Relaxed structures from a DFT study of these cases:
- the reaction Hf* + F* + Hacnac(g) → Hf(acnac)* + HF(g) (acnac = 4-iminopent-2-en-2-olate) at a top Hf atom (originally bonded to 6 F) on HfF4(100)
- the reaction Hf(acnac)* + 3 F* → Hf vacancy + HfF3(acnac)(g) (acnac = 4-iminopent-2-en-2-olate) at a top Hf atom (originally bonded to 6 F) on HfF4(100)
- the reaction Hf* + 4 F* → Hf vacancy + HfF4(g) at a top Hf atom (originally bonded to 6 F) on HfF4(100)
- the reaction Hf* + 4 F* + Hacnac(g) → Hf vacancy + HfF3(acnac)(g) + HF(g) (acnac = 4-iminopent-2-en-2-olate) at a top Hf atom (originally bonded to 6 F) on HfF4(100)
- the etch reaction HfF4(s) + Hacnac(g) → HfF3(acnac)(g) + HF(g) (acnac = 4-iminopent-2-en-2-olate) of bulk HfF4 (C2/c)
- a top Hf atom (originally bonded to 6 F) carrying 1 acnac (the surface has 1 F fewer; acnac = 4-iminopent-2-en-2-olate) on HfF4(100)

They can include metastable forms and reference structures, such as a clean host or a free molecule. Learned potentials proposed many of the starting structures, and made any amorphous part.

A slab (C5F127H8Hf32NO), relaxed in r2SCAN+rVV10 with the first 54 atoms held:
174
Lattice="12.5099 0 0 -3.1301 12.1119 0 0 0 32.5" pbc="T T F"
F 6.862 3.337 6
F -0.847 4.198 6.009
F -0.958 9.393 6
F 3.844 10.254 6.009
F 12.185 1.041 6.611
F 3.534 3.062 6.595
F 4.365 7.097 6.611
F 8.224 9.118 6.595
F 9.27 5.714 6.898
F 1.45 11.769 6.898
F 7.005 0.626 7.086
F -0.815 6.682 7.086
F 9.272 3.13 7.294
F 1.452 9.186 7.294
Hf 7.364 2.529 7.61
Hf 10.753 4.718 7.566
Hf -0.456 8.585 7.61
Hf 2.933 10.774 7.566
F 1.586 2.205 8.095
F 6.276 8.261 8.095
F 4.196 5.037 8.199
F 8.885 11.093 8.199
F 5.468 2.561 8.308
F 10.158 8.617 8.308
F 11.482 2.902 8.389
F 3.661 8.958 8.389
Hf -0.117 1.059 8.47
Hf 3.429 3.119 8.461
Hf 4.573 7.115 8.47
Hf 8.118 9.175 8.461
F 7.421 4.031 8.985
F -0.319 5.206 9.028
F -0.399 10.087 8.985
F 4.371 11.262 9.028
F 1.973 4.347 9.243
F 6.662 10.404 9.243
F 10.512 0.708 9.254
F 3.602 1.217 9.28
F 8.157 1.512 9.276
F 6.129 6.044 9.302
F 2.691 6.764 9.254
F 8.292 7.274 9.28
F 0.337 7.568 9.277
F -1.691 12.1 9.302
F 9.638 5.04 9.384
F 1.818 11.096 9.384
F 0.243 1.979 10.409
F 4.248 3.604 10.396
Hf 7.881 5.522 10.368
Hf 1.084 5.927 10.354
F 4.932 8.034 10.41
F 8.938 9.661 10.396
Hf 0.06 11.578 10.368
Hf 5.774 11.983 10.354
F 7.157 0.31 11.418
F 0.609 4.203 11.446
F 6.286 4.602 11.416
F 2.781 5.402 11.415
F -0.667 6.355 11.41
F -1.536 10.654 11.41
F 7.47 11.459 11.412
F 4.668 0.4 11.498
F 2.289 0.919 11.52
F 9.429 1.51 11.525
F 8.66 3.912 11.464
F 9.351 6.444 11.508
F 6.979 6.98 11.521
F 1.62 7.571 11.512
F 0.838 9.978 11.472
F 5.302 10.26 11.455
F 0.006 0.389 12.347
Hf 0.914 2.276 12.333
Hf 4.386 4.429 12.314
Hf 5.605 8.325 12.336
Hf 9.074 10.484 12.307
F 2.785 3.082 12.355
F 4.691 6.45 12.351
F 7.47 9.143 12.367
F 11.419 2.567 12.711
F 3.604 8.635 12.705
F 9.85 8.626 12.732
F 5.166 2.575 12.752
Hf 5.957 0.71 13.113
F 7.55 2.065 13.121
Hf 9.428 2.872 13.131
F 10.343 4.751 13.073
Hf 10.654 6.768 13.108
F -0.271 8.127 13.063
Hf 1.611 8.921 13.128
F 2.502 10.812 13.076
F 0.89 3.628 13.916
F 5.694 4.777 13.936
F 5.583 9.665 13.939
F -2.116 10.812 13.918
F 4.467 11.821 13.937
F 4.003 0.508 13.974
F 9.734 0.981 14.029
F 1.611 1.226 14.028
F 8.09 4.2 14.013
F 3.175 4.901 13.963
F -0.225 5.8 13.96
F 8.734 6.581 14.016
F 1.906 7.047 14.018
F 6.302 7.273 14.044
F 7.867 10.977 13.967
F 0.263 10.206 14.057
F -1.72 7.551 15.029
F 2.387 9.267 15.045
F 6.062 1.407 15.052
F 10.182 3.196 15.052
Hf 1.446 5.269 15.086
Hf 7.157 5.696 15.111
Hf 6.116 11.322 15.068
Hf -0.671 11.742 15.08
F 2.275 3.633 16.036
F 7.05 9.729 16.014
F 0.669 -0.001 16.118
F 8.308 0.776 16.137
F 6.752 3.876 16.166
F -0.174 4.427 16.151
F 8.896 5.186 16.216
F 5.43 5.974 16.25
F 0.507 6.827 16.18
F -1.103 10.01 16.23
F 4.551 10.459 16.192
F 1.102 11.285 16.188
F 2.819 1.152 16.412
F 2.82 6.067 16.369
F 7.557 7.226 16.416
F 10.574 0.005 16.468
Hf 6.879 1.999 16.984
Hf 10.467 4.107 16.978
Hf -0.939 8.067 16.95
Hf 2.642 10.174 16.975
F 11.522 2.282 17.144
F 4.869 2.363 17.112
F 9.576 8.456 17.119
F 3.553 8.331 17.201
F 0.943 8.978 17.232
F 8.811 2.882 17.286
F 10.877 6.127 17.309
F 6.231 0.059 17.377
Hf 12.027 0.442 17.828
Hf 2.875 2.668 17.855
Hf 4.23 6.507 17.908
Hf 7.624 8.827 17.853
F 3.908 4.462 17.968
F 5.829 7.803 18.096
F 8.971 10.574 18.131
F 1.294 1.181 18.376
F 1.434 3.753 18.516
F 6.52 10.243 18.535
F -0.869 8.136 18.84
F 6.855 2.229 18.854
F 10.596 4.063 18.855
H 1.759 7.348 18.897
F 2.612 10.113 18.859
N 2.532 6.753 19.182
F 8.22 7.99 19.438
F 11.163 0.736 19.467
F 3.609 2.067 19.492
O 5.036 5.954 19.656
H 0.236 5.407 20.207
C 2.244 6.047 20.269
C 4.544 5.23 20.625
H 5.903 3.625 20.714
H 0.421 7.087 20.698
C 0.851 6.091 20.802
C 3.198 5.24 20.923
C 5.532 4.415 21.375
H 6.388 5.034 21.648
H 2.862 4.65 21.763
H 0.803 5.773 21.84
H 5.096 3.958 22.26

A slab (C5F127H8Hf32NO), relaxed in r2SCAN+rVV10 with the first 54 atoms held:
174
Lattice="12.5099 0 0 -3.1301 12.1119 0 0 0 32.5" pbc="T T F"
F 6.862 3.337 6
F -0.847 4.198 6.009
F -0.958 9.393 6
F 3.844 10.254 6.009
F 12.185 1.041 6.611
F 3.534 3.062 6.595
F 4.365 7.097 6.611
F 8.224 9.118 6.595
F 9.27 5.714 6.898
F 1.45 11.769 6.898
F 7.005 0.626 7.086
F -0.815 6.682 7.086
F 9.272 3.13 7.294
F 1.452 9.186 7.294
Hf 7.364 2.529 7.61
Hf 10.753 4.718 7.566
Hf -0.456 8.585 7.61
Hf 2.933 10.774 7.566
F 1.586 2.205 8.095
F 6.276 8.261 8.095
F 4.196 5.037 8.199
F 8.885 11.093 8.199
F 5.468 2.561 8.308
F 10.158 8.617 8.308
F 11.482 2.902 8.389
F 3.661 8.958 8.389
Hf -0.117 1.059 8.47
Hf 3.429 3.119 8.461
Hf 4.573 7.115 8.47
Hf 8.118 9.175 8.461
F 7.421 4.031 8.985
F -0.319 5.206 9.028
F -0.399 10.087 8.985
F 4.371 11.262 9.028
F 1.973 4.347 9.243
F 6.662 10.404 9.243
F 10.512 0.708 9.254
F 3.602 1.217 9.28
F 8.157 1.512 9.276
F 6.129 6.044 9.302
F 2.691 6.764 9.254
F 8.292 7.274 9.28
F 0.337 7.568 9.277
F -1.691 12.1 9.302
F 9.638 5.04 9.384
F 1.818 11.096 9.384
F 0.243 1.979 10.409
F 4.248 3.604 10.396
Hf 7.881 5.522 10.368
Hf 1.084 5.927 10.354
F 4.932 8.034 10.41
F 8.938 9.661 10.396
Hf 0.06 11.578 10.368
Hf 5.774 11.983 10.354
F 7.157 0.309 11.418
F 0.608 4.203 11.446
F 6.287 4.601 11.416
F 2.78 5.402 11.415
F -0.666 6.356 11.41
F -1.536 10.654 11.41
F 7.47 11.459 11.412
F 4.668 0.399 11.499
F 2.288 0.919 11.52
F 9.43 1.51 11.525
F 8.66 3.913 11.465
F 9.352 6.444 11.507
F 6.979 6.98 11.522
F 1.62 7.571 11.512
F 0.838 9.978 11.471
F 5.302 10.259 11.455
F 0.005 0.389 12.347
Hf 0.914 2.276 12.333
Hf 4.387 4.428 12.314
Hf 5.605 8.325 12.336
Hf 9.074 10.484 12.307
F 2.785 3.082 12.354
F 4.691 6.449 12.35
F 7.47 9.143 12.368
F 11.419 2.567 12.711
F 3.604 8.635 12.705
F 9.851 8.626 12.731
F 5.166 2.575 12.751
Hf 5.958 0.711 13.113
F 7.55 2.064 13.118
Hf 9.428 2.872 13.131
F 10.342 4.751 13.074
Hf 10.654 6.768 13.108
F -0.271 8.127 13.068
Hf 1.612 8.921 13.128
F 2.503 10.812 13.077
F 0.891 3.627 13.916
F 5.695 4.777 13.936
F 5.583 9.665 13.938
F -2.118 10.812 13.918
F 4.467 11.822 13.939
F 4.006 0.511 13.976
F 9.733 0.981 14.029
F 1.612 1.226 14.027
F 8.09 4.197 14.017
F 3.176 4.9 13.964
F -0.223 5.799 13.958
F 8.731 6.58 14.013
F 1.909 7.046 14.016
F 6.3 7.274 14.045
F 7.866 10.977 13.967
F 0.263 10.212 14.051
F -1.723 7.546 15.03
F 2.381 9.265 15.046
F 6.065 1.41 15.052
F 10.184 3.195 15.052
Hf 1.447 5.27 15.085
Hf 7.157 5.696 15.112
Hf 6.116 11.322 15.069
Hf -0.671 11.743 15.078
F 2.274 3.635 16.037
F 7.046 9.728 16.015
F 8.309 0.776 16.14
F -2.459 12.109 16.119
F 6.753 3.878 16.17
F -0.173 4.43 16.15
F 8.899 5.187 16.215
F 0.506 6.83 16.176
F -1.102 10.007 16.223
F 4.548 10.458 16.191
F 1.1 11.284 16.189
F 5.429 5.974 16.25
F 2.819 1.153 16.41
F 2.82 6.069 16.369
F 7.557 7.225 16.417
F 10.575 0.003 16.468
Hf -0.941 8.068 16.95
Hf 6.88 2 16.985
Hf 10.469 4.106 16.977
Hf 2.641 10.174 16.977
F 11.524 2.28 17.138
F 4.87 2.362 17.113
F 9.574 8.458 17.113
F 3.553 8.332 17.204
F 0.942 8.977 17.237
F 8.812 2.883 17.287
F 10.878 6.128 17.314
F 6.23 0.06 17.375
Hf 12.027 0.442 17.827
Hf 2.876 2.668 17.856
Hf 4.229 6.506 17.909
Hf 7.624 8.826 17.854
F 3.909 4.462 17.967
F 5.831 7.802 18.098
F 8.971 10.575 18.131
F 1.295 1.181 18.375
F 1.436 3.752 18.519
F 6.521 10.242 18.538
F -0.881 8.147 18.839
F 6.857 2.229 18.855
F 10.611 4.056 18.852
H 1.753 7.349 18.891
F 2.611 10.116 18.861
N 2.524 6.752 19.178
F 8.224 7.989 19.436
F 11.162 0.739 19.465
F 3.609 2.066 19.492
O 5.027 5.956 19.66
H 0.26 5.315 20.294
C 2.233 6.05 20.265
C 4.531 5.23 20.628
H 0.363 7.048 20.596
H 5.896 3.632 20.717
C 0.842 6.092 20.802
C 3.185 5.242 20.922
C 5.515 4.414 21.38
H 6.365 5.033 21.669
H 2.847 4.652 21.761
H 0.817 5.884 21.869
H 5.071 3.948 22.256

A slab (C5F127H8Hf32NO), relaxed in r2SCAN+rVV10 with the first 54 atoms held:
174
Lattice="12.5099 0 0 -3.1301 12.1119 0 0 0 32.5" pbc="T T F"
F 6.862 3.337 6
F -0.847 4.198 6.009
F -0.958 9.393 6
F 3.844 10.254 6.009
F 12.185 1.041 6.611
F 3.534 3.062 6.595
F 4.365 7.097 6.611
F 8.224 9.118 6.595
F 9.27 5.714 6.898
F 1.45 11.769 6.898
F 7.005 0.626 7.086
F -0.815 6.682 7.086
F 9.272 3.13 7.294
F 1.452 9.186 7.294
Hf 7.364 2.529 7.61
Hf 10.753 4.718 7.566
Hf -0.456 8.585 7.61
Hf 2.933 10.774 7.566
F 1.586 2.205 8.095
F 6.276 8.261 8.095
F 4.196 5.037 8.199
F 8.885 11.093 8.199
F 5.468 2.561 8.308
F 10.158 8.617 8.308
F 11.482 2.902 8.389
F 3.661 8.958 8.389
Hf -0.117 1.059 8.47
Hf 3.429 3.119 8.461
Hf 4.573 7.115 8.47
Hf 8.118 9.175 8.461
F 7.421 4.031 8.985
F -0.319 5.206 9.028
F -0.399 10.087 8.985
F 4.371 11.262 9.028
F 1.973 4.347 9.243
F 6.662 10.404 9.243
F 10.512 0.708 9.254
F 3.602 1.217 9.28
F 8.157 1.512 9.276
F 6.129 6.044 9.302
F 2.691 6.764 9.254
F 8.292 7.274 9.28
F 0.337 7.568 9.277
F -1.691 12.1 9.302
F 9.638 5.04 9.384
F 1.818 11.096 9.384
F 0.243 1.979 10.409
F 4.248 3.604 10.396
Hf 7.881 5.522 10.368
Hf 1.084 5.927 10.354
F 4.932 8.034 10.41
F 8.938 9.661 10.396
Hf 0.06 11.578 10.368
Hf 5.774 11.983 10.354
F 7.158 0.316 11.417
F 0.608 4.203 11.446
F 6.29 4.601 11.418
F 2.78 5.401 11.412
F -0.666 6.36 11.412
F -1.537 10.652 11.41
F 7.467 11.456 11.416
F 4.667 0.401 11.497
F 2.286 0.915 11.521
F 9.431 1.507 11.527
F 8.666 3.906 11.456
F 9.351 6.442 11.51
F 6.978 6.98 11.523
F 1.62 7.572 11.512
F 0.84 9.977 11.468
F 5.299 10.26 11.456
F 0.001 0.388 12.345
Hf 0.915 2.274 12.331
F 2.786 3.077 12.349
Hf 4.386 4.428 12.312
F 4.69 6.449 12.345
Hf 5.603 8.325 12.336
Hf 9.074 10.483 12.309
F 7.469 9.141 12.371
F 5.171 2.577 12.75
F 11.421 2.565 12.711
F 3.604 8.635 12.709
F 9.852 8.627 12.734
Hf 5.956 0.712 13.113
F 7.555 2.066 13.133
Hf 9.431 2.873 13.126
F 10.35 4.751 13.07
Hf 10.656 6.77 13.113
F -0.271 8.13 13.072
Hf 1.609 8.924 13.128
F 2.505 10.814 13.075
F 0.891 3.625 13.915
F 5.688 4.78 13.937
F 5.583 9.662 13.945
F -2.124 10.816 13.918
F 4.476 11.821 13.927
F 4.001 0.518 13.971
F 9.741 0.98 14.033
F 1.607 1.226 14.028
F 8.096 4.22 13.981
F 3.171 4.894 13.952
F -0.221 5.8 13.957
F 8.736 6.591 14.01
F 1.909 7.045 14.01
F 6.288 7.266 14.049
F 0.258 10.226 14.034
F 7.863 10.967 13.98
F -1.709 7.534 15.043
F 2.358 9.273 15.045
F 6.062 1.389 15.053
F 10.172 3.198 15.052
Hf 1.446 5.268 15.079
Hf 7.167 5.69 15.099
Hf 6.109 11.326 15.066
Hf -0.671 11.745 15.079
F 2.279 3.638 16.037
F 7.014 9.728 16.041
F 8.31 0.775 16.14
F 6.788 3.849 16.12
F -0.174 4.424 16.145
F -2.459 12.107 16.12
F 8.907 5.189 16.214
F 0.532 6.828 16.19
F -1.104 9.995 16.207
F 4.531 10.468 16.192
F 1.092 11.293 16.186
F 5.472 5.916 16.299
F 2.855 6.05 16.324
F 2.821 1.162 16.41
F 7.571 7.233 16.378
F 7.44 12.101 16.486
Hf 6.881 2.001 16.985
Hf 10.472 4.106 16.98
Hf -0.916 8.065 16.969
Hf 2.625 10.181 16.988
F 11.519 2.274 17.145
F 4.875 2.4 17.088
F 9.581 8.445 17.113
F 3.5 8.328 17.17
F 8.818 2.879 17.292
F 10.898 6.122 17.328
F 0.926 9.008 17.263
F 6.215 0.075 17.38
Hf 12.037 0.438 17.829
Hf 7.648 8.819 17.828
Hf 2.895 2.682 17.853
Hf 4.219 6.536 17.872
F 3.925 4.485 18.018
F 5.788 7.882 17.953
F 8.999 10.562 18.123
F 1.295 1.195 18.369
F 1.453 3.763 18.516
F 6.602 10.2 18.652
F 6.849 2.261 18.85
F 10.593 4.057 18.858
F -0.954 8.198 18.851
F 2.669 10.134 18.868
O 2.686 6.659 19.147
F 8.074 7.719 19.326
F 11.185 0.718 19.477
F 3.617 2.038 19.477
N 5.243 6.072 19.707
H 6.248 6.22 19.776
H 0.369 5.486 19.872
C 2.381 6.007 20.239
C 0.947 6.037 20.618
H 0.588 7.068 20.603
C 4.736 5.495 20.781
C 3.345 5.377 20.998
H 6.671 4.873 21.482
H 0.774 5.592 21.595
H 3.023 4.865 21.894
C 5.657 5.008 21.855
H 5.297 4.062 22.26
H 5.677 5.73 22.675

A molecule (C5F3H8HfNO), relaxed in r2SCAN+rVV10:
19
C5F3H8HfNO
Hf 2.456 0.516 0.24
F 2.863 1.381 1.885
F 3.575 -0.961 -0.19
F 3.171 1.818 -0.985
O 1 -0.684 1.094
C -0.252 -0.961 0.977
C -0.784 -1.977 1.933
C -1.058 -0.362 0.026
C -0.588 0.598 -0.889
C -1.578 1.198 -1.842
N 0.667 1.007 -0.923
H -0.226 -2.908 1.813
H -0.609 -1.634 2.954
H -1.845 -2.166 1.788
H -2.1 -0.642 -0.02
H -2.14 1.983 -1.329
H -1.085 1.642 -2.706
H -2.297 0.454 -2.181
H 0.831 1.7 -1.646
